Relaxed structures: amorphous Fe77P16Ta7

A learned potential made each cell by melting and quenching, and DFT then relaxed it at 0 K.

A cell of the glass, with its volume free (Fe79P17Ta7), relaxed in r2SCAN:
103
Lattice="10.8115 0 0 0 10.8115 0 0 0 10.8115" pbc="T T T"
Fe 4.418 1.411 0.066
Fe 6.219 5.417 0.127
Fe 9.524 8.554 0.581
Fe 4.71 9.747 0.639
Fe 10.315 4.077 0.864
Fe 10.19 1.688 1.117
Ta 2.591 3.068 1.179
Fe 7.693 3.321 1.212
Fe 7.149 9.266 1.215
Fe 6.946 1.043 1.259
Fe 0.762 9.723 1.32
Fe 5.3 3.304 1.428
Fe 5.505 7.388 1.408
Ta 8.341 6.429 1.528
Fe 3.955 5.503 1.616
Fe 1.563 5.57 1.626
P 0.216 7.42 1.839
P 1.374 1.122 1.995
Fe 2.905 7.975 1.974
P 8.973 10.544 2.068
Fe 4.819 1.294 2.721
Fe 6.42 5.243 2.654
P 8.853 4.199 2.787
Fe 4.999 9.289 2.924
Fe 2.75 10.409 2.853
Fe 0.258 2.975 3.046
Fe 9.308 8.475 3.1
Fe 8.949 1.725 3.236
Fe 10.627 5.618 3.253
Fe 6.903 7.776 3.294
P 2.092 4.222 3.445
Fe 6.817 2.71 3.487
Fe 0.015 0.091 3.585
Fe 4.56 6.852 3.647
Fe 1.027 8.474 3.67
Ta 6.992 10.604 3.85
Ta 4.52 4.028 3.885
Fe 2.636 1.904 4.281
Fe 8.454 5.9 4.293
Fe 2.281 6.305 4.357
Fe 3.176 8.665 4.491
P 6.322 6.074 4.821
Fe 4.34 10.806 4.754
Fe 9.188 3.646 4.878
P 10.588 1.8 5.115
P 10.263 9.202 5.112
Fe 0.734 3.948 5.349
Fe 10.431 6.93 5.307
Fe 8.085 8.03 5.299
Fe 5.434 2.069 5.36
Fe 5.564 8.469 5.415
Fe 1.799 10.636 5.395
Fe 8.095 1.516 5.588
Fe 7.028 3.972 5.919
P 7.929 10.11 6.136
Fe 3.041 3.648 6.23
Fe 4.672 5.549 6.208
P 3.287 7.289 6.273
P 1.239 5.881 6.418
Fe 1.173 8.555 6.541
Fe 10.44 0.002 6.638
Fe 5.873 0.086 6.804
Fe 3.59 1.21 6.792
Fe 9.342 5.409 6.772
Fe 3.679 9.513 6.757
Fe 1.34 1.915 6.899
Fe 7.026 6.474 6.968
Fe 9.384 8.414 7.248
Ta 9.639 2.761 7.343
Fe 5.062 3.639 7.622
Fe 7.045 2.06 7.721
Fe 1.163 4.188 7.847
Fe 6.836 8.878 7.757
Fe 4.837 7.624 7.884
Fe 8.509 0.149 8.141
Fe 1.962 10.641 8.146
Fe 3.233 5.525 8.159
Fe 0.37 6.654 8.332
Fe 7.528 4.355 8.356
Fe 2.459 8.026 8.522
P 4.966 1.419 8.608
P 10.649 0.859 8.85
P 5.582 5.741 8.763
Fe 2.954 2.665 8.94
Fe 4.389 9.878 9.039
Fe 10.03 4.545 9.089
Ta 8.437 6.806 9.09
Ta 0.021 9.188 9.185
Fe 6.57 0.09 9.746
P 8.157 9.166 9.65
Fe 0.573 2.713 9.802
Fe 8.668 2.329 9.883
Fe 6.239 2.842 10.006
Fe 6.149 8.051 9.985
Fe 1.726 4.971 10.125
Fe 4.182 4.359 10.2
Fe 3.851 7.096 10.371
P 2.577 9.395 10.435
Fe 1.815 0.7 10.532
P 8.339 4.667 10.455
Fe 9.116 0.069 10.635
Fe 10.351 6.293 10.643
Fe 1.412 7.521 10.726

A cell of the glass, with its volume free (Fe75P15Ta7), relaxed in r2SCAN:
97
Lattice="10.6084 0 0 0 10.6084 0 0 0 10.6084" pbc="T T T"
Fe 8.755 2.336 0.094
Fe 3.303 4.715 0.156
Fe 8.175 8.791 0.262
Fe 3.295 8.842 0.433
Fe 0.453 8.886 0.353
P 5.096 2.899 0.522
Fe 9.573 0.158 0.76
Fe 1.74 0.318 0.905
Fe 0.937 4.582 0.894
Fe 1.814 6.85 0.865
Fe 6.966 6.421 1.046
P 4.508 6.702 0.976
Fe 6.613 1.032 1.105
Fe 0.265 2.166 1.235
Fe 9.457 6.478 1.219
Fe 7.049 3.799 1.301
Ta 2.858 2.557 1.528
Fe 5.946 9.018 1.543
P 9.415 4.034 1.604
Fe 4.725 4.61 2.132
Fe 4.051 10.402 2.175
P 8.072 10.223 2.285
Fe 9.929 8.501 2.511
Fe 1.748 8.957 2.479
P 2.39 4.796 2.676
Fe 5.494 2.383 3.044
Fe 3.271 6.923 3.019
Fe 7.631 7.971 2.99
Fe 10.414 0.457 3.09
Ta 8.36 2.196 3.12
Fe 2.025 0.755 3.246
Fe 8.606 5.498 3.248
Fe 5.78 6.522 3.181
Fe 0.428 3.539 3.284
Fe 0.578 6.502 3.431
P 6.632 4.359 3.48
Fe 6.445 0.21 3.84
P 5.355 8.7 3.793
Fe 3.051 2.885 4.11
P 4.151 0.886 4.219
Fe 3.232 9.301 4.299
Fe 8.766 9.904 4.352
Fe 4.603 4.627 4.712
Fe 9.247 7.406 4.76
Fe 0.695 9.164 4.773
Fe 1.981 5.153 4.993
P 2.18 7.432 5.057
Fe 9.612 2.405 5.3
Fe 6.99 5.92 5.314
Fe 4.5 7.117 5.263
P 1.12 3.059 5.38
Fe 7.286 3.438 5.417
Fe 7.046 8.492 5.458
Ta 9.642 4.872 5.573
P 10.306 0.404 5.709
Fe 2.313 0.615 5.653
Fe 5.056 2.066 5.939
Ta 7.687 0.787 6.135
Ta 5.037 9.937 6.161
Fe 3.058 3.172 6.617
Fe 9.217 9.238 6.6
Ta 0.475 7.139 6.891
Fe 2.94 8.674 6.934
Fe 3.048 6.123 6.956
Fe 5.143 4.584 7.07
Fe 8.474 7.087 7.094
Fe 1.016 4.297 7.296
Fe 0.899 9.92 7.28
Fe 0.835 1.799 7.394
P 6.619 2.709 7.432
Ta 5.74 7.09 7.507
Fe 3.412 0.858 7.721
Fe 7.443 4.923 7.682
Fe 8.972 2.817 7.884
Fe 7.132 9.153 8.023
P 9.698 5.266 8.115
Fe 5.826 0.716 8.16
P 3.196 4.486 8.488
Fe 4.335 9.336 8.742
Fe 4.566 2.762 8.767
Fe 9.752 9.129 8.912
Fe 8.123 0.628 9.028
Fe 1.803 8.053 9.021
Fe 1.441 5.589 9.197
Fe 3.724 6.713 9.312
Fe 2.041 10.393 9.291
Fe 10.512 0.963 9.392
Fe 7.803 6.889 9.352
Fe 2.107 2.386 9.495
Fe 6.8 2.895 9.608
Fe 10.596 3.533 9.558
Fe 10.243 6.909 9.644
Fe 5.722 5.158 9.805
Fe 5.734 7.862 10.046
P 6.202 10.065 10.005
Fe 8.492 4.744 10.08
Fe 4.192 0.736 10.403

A cell of the glass, with its volume free (Fe79P17Ta7), relaxed in r2SCAN:
103
Lattice="10.7955 0 0 0 10.7955 0 0 0 10.7955" pbc="T T T"
Fe 4.64 4.819 0.184
P 8.901 4.252 0.318
Fe 1.22 0.412 0.409
Fe 0.093 2.675 0.416
P 2.015 4.113 0.422
Fe 2.853 8.82 0.397
Ta 5.827 1.426 0.519
Fe 6.711 6.265 0.498
Fe 9.835 10.443 0.522
Fe 8.506 1.92 0.573
Ta 0.256 7.998 0.564
Fe 8.272 8.303 1.022
Fe 5.757 9.21 0.986
Fe 3.617 0.242 1.154
Fe 6.932 3.702 1.402
Fe 9.199 5.962 1.66
Fe 4.559 7.073 1.663
Fe 7.723 10.648 1.682
Fe 0.665 5.28 1.853
Fe 1.693 2.046 2.185
Fe 2.204 7.238 2.185
Fe 3.215 4.835 2.253
Fe 9.452 3.37 2.415
P 9.82 9.396 2.448
P 5.506 5.144 2.459
Fe 1.303 9.904 2.488
Fe 4.82 2.783 2.562
Fe 9.94 0.933 2.703
Fe 3.603 9.218 2.786
Fe 5.499 0.128 3
Ta 7.364 6.871 3.192
Fe 10.551 7.394 3.206
P 3.387 0.948 3.269
Ta 7.334 1.724 3.39
P 5.682 8.709 3.53
P 0.528 3.761 3.615
Fe 7.358 4.38 3.592
Fe 8.022 9.448 3.754
Fe 1.872 5.671 4.093
Fe 4.179 6.804 4.12
Fe 9.682 5.375 4.212
Fe 1.98 8.276 4.268
Fe 2.598 3.023 4.35
Fe 4.661 4.379 4.561
Fe 0.377 1.735 4.748
Fe 10.598 9.555 4.803
Fe 2.115 0.082 4.869
Fe 9.045 0.622 5.142
Fe 8.997 3.223 5.146
Fe 6.409 10.366 5.226
Fe 8.988 7.309 5.295
Fe 4.115 9.431 5.27
Ta 4.568 1.622 5.393
P 6.564 3.219 5.4
Fe 0.597 6.843 5.704
Fe 6.406 7.864 5.688
Fe 0.57 4.199 5.813
Fe 7.262 5.467 5.804
P 8.365 9.294 5.992
Fe 2.89 4.774 6.287
P 4.983 6.023 6.346
Fe 3.117 7.383 6.334
P 1.574 9.023 6.346
Fe 7.28 1.391 6.507
Fe 2.119 2.322 6.652
Fe 0.591 0.27 6.87
Fe 10.028 2.288 7.089
Fe 10.36 8.463 7.143
Fe 5.053 3.731 7.202
P 5.132 10.742 7.154
Ta 9.577 5.446 7.254
Fe 7.704 3.628 7.397
Fe 2.951 10.379 7.406
Fe 8.046 7.596 7.641
Fe 9.174 10.594 7.57
Fe 5.062 8.232 7.75
Fe 6.983 9.775 7.803
Fe 1.462 6.012 7.929
P 0.729 3.816 8.059
Fe 3.807 1.586 8.324
Fe 3.821 5.987 8.393
Ta 6.419 5.854 8.524
Fe 6.112 1.447 8.623
P 8.214 1.754 8.665
Fe 2.544 8.196 8.782
Fe 1.414 1.636 8.896
Fe 2.782 3.958 9
P 10.716 7.268 9.004
Fe 0.688 9.769 9.101
Fe 9.556 3.456 9.193
Fe 10.057 0.917 9.46
P 4.917 3.171 9.491
Fe 9.163 8.945 9.488
Fe 4.961 10.019 9.565
Fe 6.881 8.201 9.738
P 2.794 10.671 9.688
Fe 7.095 3.705 9.76
Fe 8.741 6.352 9.96
Fe 0.223 5.211 10.089
Fe 4.67 7.444 10.129
Fe 7.524 10.598 10.086
Fe 2.542 6.305 10.633
Fe 3.102 2.201 10.779
